Relaxed structures from a DFT study of Mo(HCl)(NH2) adsorbed on Mo/N-terminated β-Mo2N(001)

They can include metastable forms and reference structures, such as a clean host or a free molecule. Learned potentials proposed many of the starting structures, and made any amorphous part.

A slab (ClH3Mo73N37), relaxed in rev-vdW-DF2 with the first 72 atoms held:
114
Lattice="12.0037 0 0 -3.0009 9.0027 0 0 0 27.5" pbc="T T F"
Mo 1.511 1.5 6
Mo 7.512 1.5 6
Mo -1.49 4.501 6
Mo 4.511 4.501 6
Mo 1.51 7.502 6
Mo 7.512 7.502 6
N 0.01 0 6.094
N 6.012 0 6.094
N 3.011 3.001 6.094
N 9.013 3.001 6.094
N 0.01 6.002 6.094
N 6.012 6.002 6.094
Mo 4.511 1.5 6.189
Mo 10.513 1.5 6.189
Mo 1.511 4.501 6.189
Mo 7.512 4.501 6.189
Mo -1.49 7.502 6.189
Mo 4.511 7.502 6.189
Mo 3.011 0 7.997
Mo 9.013 0 7.997
Mo 0.01 3.001 7.997
Mo 6.012 3.001 7.997
Mo 3.011 6.002 7.997
Mo 9.013 6.002 7.997
N 1.511 1.5 8.091
N 7.512 1.5 8.091
N -1.49 4.501 8.091
N 4.511 4.501 8.091
N 1.51 7.502 8.091
N 7.512 7.502 8.091
Mo 0.01 0 8.185
Mo 6.012 0 8.185
Mo 3.011 3.001 8.185
Mo 9.013 3.001 8.185
Mo 0.01 6.002 8.185
Mo 6.012 6.002 8.185
Mo 4.511 1.5 9.993
Mo 10.513 1.5 9.993
Mo 1.511 4.501 9.993
Mo 7.512 4.501 9.993
Mo -1.49 7.502 9.993
Mo 4.511 7.502 9.993
N 3.011 0 10.088
N 9.013 0 10.088
N 0.01 3.001 10.088
N 6.012 3.001 10.088
N 3.011 6.002 10.088
N 9.013 6.002 10.088
Mo 1.511 1.5 10.182
Mo 7.512 1.5 10.182
Mo -1.49 4.501 10.182
Mo 4.511 4.501 10.182
Mo 1.51 7.502 10.182
Mo 7.512 7.502 10.182
Mo 0.01 0 11.99
Mo 6.012 0 11.99
Mo 3.011 3.001 11.99
Mo 9.013 3.001 11.99
Mo 0.01 6.002 11.99
Mo 6.012 6.002 11.99
N 4.511 1.5 12.084
N 10.513 1.5 12.084
N 1.511 4.501 12.084
N 7.512 4.501 12.084
N -1.49 7.502 12.084
N 4.511 7.502 12.084
Mo 3.011 0 12.178
Mo 9.013 0 12.178
Mo 0.01 3.001 12.178
Mo 6.012 3.001 12.178
Mo 3.011 6.002 12.178
Mo 9.013 6.002 12.178
N 2.999 3.015 14.049
N 0.006 6.004 14.05
N 0.01 0 14.053
N 6.011 0.003 14.06
N 9.029 2.98 14.05
Mo 4.535 4.5 14.133
N 6.022 6.001 14.057
Mo 1.492 7.535 14.113
Mo 1.5 1.509 14.158
Mo 4.502 1.514 14.242
Mo 7.505 1.488 14.156
Mo -1.472 4.492 14.156
Mo 7.518 4.475 14.24
Mo 7.512 7.489 14.152
Mo 10.558 1.536 14.254
Mo 1.481 4.481 14.251
Mo -1.489 7.508 14.253
Mo 4.52 7.504 14.267
Mo 0.056 0.007 16.047
Mo 0.013 3.003 15.988
Mo 3.016 2.961 16.042
Mo 6.015 3 15.988
Mo 8.995 3.055 16.04
Mo -0.035 5.996 16.049
Mo 2.96 5.982 16.046
Mo 9.024 6.007 15.987
Mo 0.011 9.001 15.986
Mo 9.046 0.02 16.065
Mo 5.955 6.03 16.114
Mo 3.065 8.963 16.101
N 1.436 7.511 16.246
N 1.505 1.515 16.343
N 7.516 1.556 16.292
N 4.51 4.424 16.268
N -1.484 4.486 16.343
N 7.592 7.483 16.279
Mo 4.464 7.388 17.579
N 5.862 8.876 18.221
H 8.548 0.746 18.658
H 6.726 8.573 18.684
Cl 3.763 6.62 19.863
H 4.449 7.258 20.804

A slab (ClH3Mo73N37), relaxed in rev-vdW-DF2 with the first 72 atoms held:
114
Lattice="12.0037 0 0 -3.0009 9.0027 0 0 0 27.5" pbc="T T F"
Mo 1.511 1.5 6
Mo 7.512 1.5 6
Mo -1.49 4.501 6
Mo 4.511 4.501 6
Mo 1.51 7.502 6
Mo 7.512 7.502 6
N 0.01 0 6.094
N 6.012 0 6.094
N 3.011 3.001 6.094
N 9.013 3.001 6.094
N 0.01 6.002 6.094
N 6.012 6.002 6.094
Mo 4.511 1.5 6.189
Mo 10.513 1.5 6.189
Mo 1.511 4.501 6.189
Mo 7.512 4.501 6.189
Mo -1.49 7.502 6.189
Mo 4.511 7.502 6.189
Mo 3.011 0 7.997
Mo 9.013 0 7.997
Mo 0.01 3.001 7.997
Mo 6.012 3.001 7.997
Mo 3.011 6.002 7.997
Mo 9.013 6.002 7.997
N 1.511 1.5 8.091
N 7.512 1.5 8.091
N -1.49 4.501 8.091
N 4.511 4.501 8.091
N 1.51 7.502 8.091
N 7.512 7.502 8.091
Mo 0.01 0 8.185
Mo 6.012 0 8.185
Mo 3.011 3.001 8.185
Mo 9.013 3.001 8.185
Mo 0.01 6.002 8.185
Mo 6.012 6.002 8.185
Mo 4.511 1.5 9.993
Mo 10.513 1.5 9.993
Mo 1.511 4.501 9.993
Mo 7.512 4.501 9.993
Mo -1.49 7.502 9.993
Mo 4.511 7.502 9.993
N 3.011 0 10.088
N 9.013 0 10.088
N 0.01 3.001 10.088
N 6.012 3.001 10.088
N 3.011 6.002 10.088
N 9.013 6.002 10.088
Mo 1.511 1.5 10.182
Mo 7.512 1.5 10.182
Mo -1.49 4.501 10.182
Mo 4.511 4.501 10.182
Mo 1.51 7.502 10.182
Mo 7.512 7.502 10.182
Mo 0.01 0 11.99
Mo 6.012 0 11.99
Mo 3.011 3.001 11.99
Mo 9.013 3.001 11.99
Mo 0.01 6.002 11.99
Mo 6.012 6.002 11.99
N 4.511 1.5 12.084
N 10.513 1.5 12.084
N 1.511 4.501 12.084
N 7.512 4.501 12.084
N -1.49 7.502 12.084
N 4.511 7.502 12.084
Mo 3.011 0 12.178
Mo 9.013 0 12.178
Mo 0.01 3.001 12.178
Mo 6.012 3.001 12.178
Mo 3.011 6.002 12.178
Mo 9.013 6.002 12.178
N 3.007 3 14.015
N 9.006 3.003 13.989
N 11.99 0.017 14.051
Mo 1.542 1.482 14.073
Mo 10.47 4.515 14.091
N -0.009 6.002 14.052
N 6.01 5.996 14.072
N 3.011 8.993 14.063
Mo 7.543 1.52 14.171
Mo 1.556 4.527 14.241
Mo 4.48 4.494 14.185
Mo 1.515 7.472 14.166
Mo 7.494 7.522 14.175
Mo 4.507 1.502 14.262
Mo 10.432 1.463 14.258
Mo 7.533 4.501 14.291
Mo -1.501 7.505 14.254
Mo 4.538 7.525 14.263
Mo 5.988 0.018 16.048
Mo 9 0.006 15.996
Mo 6.014 2.995 15.982
Mo 9.028 6.017 15.98
Mo -0.007 8.992 15.962
Mo 8.999 8.959 16.044
Mo 0.071 3.066 16.141
Mo 2.998 3.058 16.128
Mo 2.96 5.948 16.055
Mo 0.152 6.019 16.094
Mo 6.031 6.011 16.062
N 1.524 1.435 16.206
Mo 8.96 2.991 16.156
N 10.458 4.541 16.199
N 7.494 1.481 16.331
N 4.559 4.507 16.328
N 1.546 7.555 16.343
N 7.488 7.516 16.364
H 8.923 3.063 17.901
Mo 0.968 4.243 17.923
N 2.76 3.23 18.258
H 3.514 3.739 18.733
H 2.594 2.349 18.76
Cl -0.452 4.475 19.696

A slab (ClH3Mo73N37), relaxed in rev-vdW-DF2 with the first 72 atoms held:
114
Lattice="12.0037 0 0 -3.0009 9.0027 0 0 0 27.5" pbc="T T F"
Mo 1.511 1.5 6
Mo 7.512 1.5 6
Mo -1.49 4.501 6
Mo 4.511 4.501 6
Mo 1.51 7.502 6
Mo 7.512 7.502 6
N 0.01 0 6.094
N 6.012 0 6.094
N 3.011 3.001 6.094
N 9.013 3.001 6.094
N 0.01 6.002 6.094
N 6.012 6.002 6.094
Mo 4.511 1.5 6.189
Mo 10.513 1.5 6.189
Mo 1.511 4.501 6.189
Mo 7.512 4.501 6.189
Mo -1.49 7.502 6.189
Mo 4.511 7.502 6.189
Mo 3.011 0 7.997
Mo 9.013 0 7.997
Mo 0.01 3.001 7.997
Mo 6.012 3.001 7.997
Mo 3.011 6.002 7.997
Mo 9.013 6.002 7.997
N 1.511 1.5 8.091
N 7.512 1.5 8.091
N -1.49 4.501 8.091
N 4.511 4.501 8.091
N 1.51 7.502 8.091
N 7.512 7.502 8.091
Mo 0.01 0 8.185
Mo 6.012 0 8.185
Mo 3.011 3.001 8.185
Mo 9.013 3.001 8.185
Mo 0.01 6.002 8.185
Mo 6.012 6.002 8.185
Mo 4.511 1.5 9.993
Mo 10.513 1.5 9.993
Mo 1.511 4.501 9.993
Mo 7.512 4.501 9.993
Mo -1.49 7.502 9.993
Mo 4.511 7.502 9.993
N 3.011 0 10.088
N 9.013 0 10.088
N 0.01 3.001 10.088
N 6.012 3.001 10.088
N 3.011 6.002 10.088
N 9.013 6.002 10.088
Mo 1.511 1.5 10.182
Mo 7.512 1.5 10.182
Mo -1.49 4.501 10.182
Mo 4.511 4.501 10.182
Mo 1.51 7.502 10.182
Mo 7.512 7.502 10.182
Mo 0.01 0 11.99
Mo 6.012 0 11.99
Mo 3.011 3.001 11.99
Mo 9.013 3.001 11.99
Mo 0.01 6.002 11.99
Mo 6.012 6.002 11.99
N 4.511 1.5 12.084
N 10.513 1.5 12.084
N 1.511 4.501 12.084
N 7.512 4.501 12.084
N -1.49 7.502 12.084
N 4.511 7.502 12.084
Mo 3.011 0 12.178
Mo 9.013 0 12.178
Mo 0.01 3.001 12.178
Mo 6.012 3.001 12.178
Mo 3.011 6.002 12.178
Mo 9.013 6.002 12.178
N 6 0.015 14.049
N 3.006 3.003 14.05
Mo 7.537 1.499 14.132
N 9.023 3.001 14.058
Mo 4.494 4.533 14.114
N 0.01 6.002 14.053
N 6.01 6.005 14.059
N -2.975 8.982 14.05
Mo 1.528 1.491 14.156
Mo 10.518 1.474 14.24
Mo -1.49 4.489 14.151
Mo 1.5 7.511 14.157
Mo 4.502 7.517 14.242
Mo 7.505 7.49 14.156
Mo 4.482 1.481 14.251
Mo 1.511 4.506 14.253
Mo 7.52 4.504 14.267
Mo -1.445 7.538 14.253
Mo 3.014 0.003 15.988
Mo 9.016 0 15.988
Mo -0.007 0.054 16.04
Mo 0.021 3.006 15.987
Mo 2.966 2.994 16.049
Mo 5.962 2.979 16.046
Mo 0.056 6.009 16.047
Mo 3.011 6 15.986
Mo 3.016 8.963 16.042
Mo 8.955 3.029 16.112
Mo 6.066 5.962 16.103
Mo 9.047 6.022 16.065
N 4.436 4.51 16.246
N 7.51 1.424 16.268
N 1.516 1.485 16.343
N -1.412 4.482 16.278
N 1.505 7.516 16.343
N 7.516 7.559 16.292
Mo 7.457 4.395 17.578
N 8.867 5.871 18.22
H 9.732 5.56 18.676
H 8.561 6.745 18.661
Cl 6.731 3.639 19.856
H 7.399 4.286 20.805

A slab (ClH3Mo73N37), relaxed in rev-vdW-DF2 with the first 72 atoms held:
114
Lattice="12.0037 0 0 -3.0009 9.0027 0 0 0 27.5" pbc="T T F"
Mo 1.511 1.5 6
Mo 7.512 1.5 6
Mo -1.49 4.501 6
Mo 4.511 4.501 6
Mo 1.51 7.502 6
Mo 7.512 7.502 6
N 0.01 0 6.094
N 6.012 0 6.094
N 3.011 3.001 6.094
N 9.013 3.001 6.094
N 0.01 6.002 6.094
N 6.012 6.002 6.094
Mo 4.511 1.5 6.189
Mo 10.513 1.5 6.189
Mo 1.511 4.501 6.189
Mo 7.512 4.501 6.189
Mo -1.49 7.502 6.189
Mo 4.511 7.502 6.189
Mo 3.011 0 7.997
Mo 9.013 0 7.997
Mo 0.01 3.001 7.997
Mo 6.012 3.001 7.997
Mo 3.011 6.002 7.997
Mo 9.013 6.002 7.997
N 1.511 1.5 8.091
N 7.512 1.5 8.091
N -1.49 4.501 8.091
N 4.511 4.501 8.091
N 1.51 7.502 8.091
N 7.512 7.502 8.091
Mo 0.01 0 8.185
Mo 6.012 0 8.185
Mo 3.011 3.001 8.185
Mo 9.013 3.001 8.185
Mo 0.01 6.002 8.185
Mo 6.012 6.002 8.185
Mo 4.511 1.5 9.993
Mo 10.513 1.5 9.993
Mo 1.511 4.501 9.993
Mo 7.512 4.501 9.993
Mo -1.49 7.502 9.993
Mo 4.511 7.502 9.993
N 3.011 0 10.088
N 9.013 0 10.088
N 0.01 3.001 10.088
N 6.012 3.001 10.088
N 3.011 6.002 10.088
N 9.013 6.002 10.088
Mo 1.511 1.5 10.182
Mo 7.512 1.5 10.182
Mo -1.49 4.501 10.182
Mo 4.511 4.501 10.182
Mo 1.51 7.502 10.182
Mo 7.512 7.502 10.182
Mo 0.01 0 11.99
Mo 6.012 0 11.99
Mo 3.011 3.001 11.99
Mo 9.013 3.001 11.99
Mo 0.01 6.002 11.99
Mo 6.012 6.002 11.99
N 4.511 1.5 12.084
N 10.513 1.5 12.084
N 1.511 4.501 12.084
N 7.512 4.501 12.084
N -1.49 7.502 12.084
N 4.511 7.502 12.084
Mo 3.011 0 12.178
Mo 9.013 0 12.178
Mo 0.01 3.001 12.178
Mo 6.012 3.001 12.178
Mo 3.011 6.002 12.178
Mo 9.013 6.002 12.178
N 3.008 3 14.025
N -2.994 9.001 14.047
Mo 1.474 1.557 14.067
N 9.015 2.997 14.058
N 0.006 6.009 14.055
N 6.023 5.978 14.062
N 3.021 8.989 14.05
Mo 4.548 1.542 14.246
Mo 7.497 1.505 14.154
Mo -1.505 4.519 14.157
Mo 4.501 4.46 14.185
Mo -1.566 7.431 14.223
Mo 1.533 7.494 14.154
Mo 4.512 7.462 14.248
Mo 7.517 7.496 14.165
Mo 10.525 1.509 14.256
Mo 1.515 4.51 14.264
Mo 7.54 4.514 14.259
Mo -0.005 3.01 15.975
Mo 3.013 6.016 16.004
Mo 9.014 6.006 15.994
Mo 6.011 8.988 15.977
Mo 8.971 8.982 16.047
Mo 2.985 0.034 16.068
Mo 6.074 0.089 16.101
Mo 5.977 2.923 16.054
Mo 3.108 2.971 16.143
Mo 9.045 2.997 16.054
Mo 0.022 5.98 16.052
Mo 6.016 6.015 16.055
N 1.429 1.537 16.196
N 7.593 1.521 16.324
N -1.504 4.529 16.341
N 4.545 4.529 16.329
N 1.537 7.472 16.296
N 7.505 7.49 16.351
Mo 4.242 0.904 17.77
N 3.296 2.712 18.29
H 3.824 3.471 18.735
H 2.412 2.589 18.797
Cl 0.577 8.397 19.72
H 1.364 8.668 20.74

A slab (ClH3Mo73N37), relaxed in rev-vdW-DF2 with the first 72 atoms held:
114
Lattice="12.0037 0 0 -3.0009 9.0027 0 0 0 27.5" pbc="T T F"
Mo 1.511 1.5 6
Mo 7.512 1.5 6
Mo -1.49 4.501 6
Mo 4.511 4.501 6
Mo 1.51 7.502 6
Mo 7.512 7.502 6
N 0.01 0 6.094
N 6.012 0 6.094
N 3.011 3.001 6.094
N 9.013 3.001 6.094
N 0.01 6.002 6.094
N 6.012 6.002 6.094
Mo 4.511 1.5 6.189
Mo 10.513 1.5 6.189
Mo 1.511 4.501 6.189
Mo 7.512 4.501 6.189
Mo -1.49 7.502 6.189
Mo 4.511 7.502 6.189
Mo 3.011 0 7.997
Mo 9.013 0 7.997
Mo 0.01 3.001 7.997
Mo 6.012 3.001 7.997
Mo 3.011 6.002 7.997
Mo 9.013 6.002 7.997
N 1.511 1.5 8.091
N 7.512 1.5 8.091
N -1.49 4.501 8.091
N 4.511 4.501 8.091
N 1.51 7.502 8.091
N 7.512 7.502 8.091
Mo 0.01 0 8.185
Mo 6.012 0 8.185
Mo 3.011 3.001 8.185
Mo 9.013 3.001 8.185
Mo 0.01 6.002 8.185
Mo 6.012 6.002 8.185
Mo 4.511 1.5 9.993
Mo 10.513 1.5 9.993
Mo 1.511 4.501 9.993
Mo 7.512 4.501 9.993
Mo -1.49 7.502 9.993
Mo 4.511 7.502 9.993
N 3.011 0 10.088
N 9.013 0 10.088
N 0.01 3.001 10.088
N 6.012 3.001 10.088
N 3.011 6.002 10.088
N 9.013 6.002 10.088
Mo 1.511 1.5 10.182
Mo 7.512 1.5 10.182
Mo -1.49 4.501 10.182
Mo 4.511 4.501 10.182
Mo 1.51 7.502 10.182
Mo 7.512 7.502 10.182
Mo 0.01 0 11.99
Mo 6.012 0 11.99
Mo 3.011 3.001 11.99
Mo 9.013 3.001 11.99
Mo 0.01 6.002 11.99
Mo 6.012 6.002 11.99
N 4.511 1.5 12.084
N 10.513 1.5 12.084
N 1.511 4.501 12.084
N 7.512 4.501 12.084
N -1.49 7.502 12.084
N 4.511 7.502 12.084
Mo 3.011 0 12.178
Mo 9.013 0 12.178
Mo 0.01 3.001 12.178
Mo 6.012 3.001 12.178
Mo 3.011 6.002 12.178
Mo 9.013 6.002 12.178
N 9.034 2.998 14.033
N 6.005 0.016 14.056
N 3.007 3.002 14.052
Mo 4.475 4.549 14.12
N 0.015 5.998 14.055
N 6.006 6.003 14.064
N -2.973 8.972 14.051
Mo 4.454 1.444 14.234
Mo 1.518 1.49 14.155
Mo 7.525 1.526 14.17
Mo 10.527 1.46 14.241
Mo -1.492 4.492 14.151
Mo 1.498 7.513 14.159
Mo 4.5 7.511 14.25
Mo 7.5 7.49 14.158
Mo 1.518 4.504 14.257
Mo 7.534 4.491 14.252
Mo -1.45 7.525 14.259
Mo 0.001 0.03 16.041
Mo 3.01 0 15.992
Mo 9 0 15.999
Mo 0.032 2.999 15.989
Mo 5.959 3.039 16.048
Mo 3.011 6.013 15.998
Mo 3.025 8.985 16.049
Mo 2.995 2.99 16.051
Mo 9.038 3.023 16.122
Mo 6.059 5.928 16.074
Mo 0.059 6.011 16.051
Mo 8.989 5.992 16.078
N 1.516 1.484 16.339
N 7.506 1.458 16.32
N -1.393 4.501 16.289
N 4.439 4.52 16.283
N 1.512 7.528 16.344
N 7.492 7.536 16.295
Mo 7.591 4.1 17.673
N 8.655 5.842 18.215
H 8.229 6.702 18.576
H 9.493 5.632 18.771
Cl 7.795 2.814 19.881
H 6.677 3.095 20.505
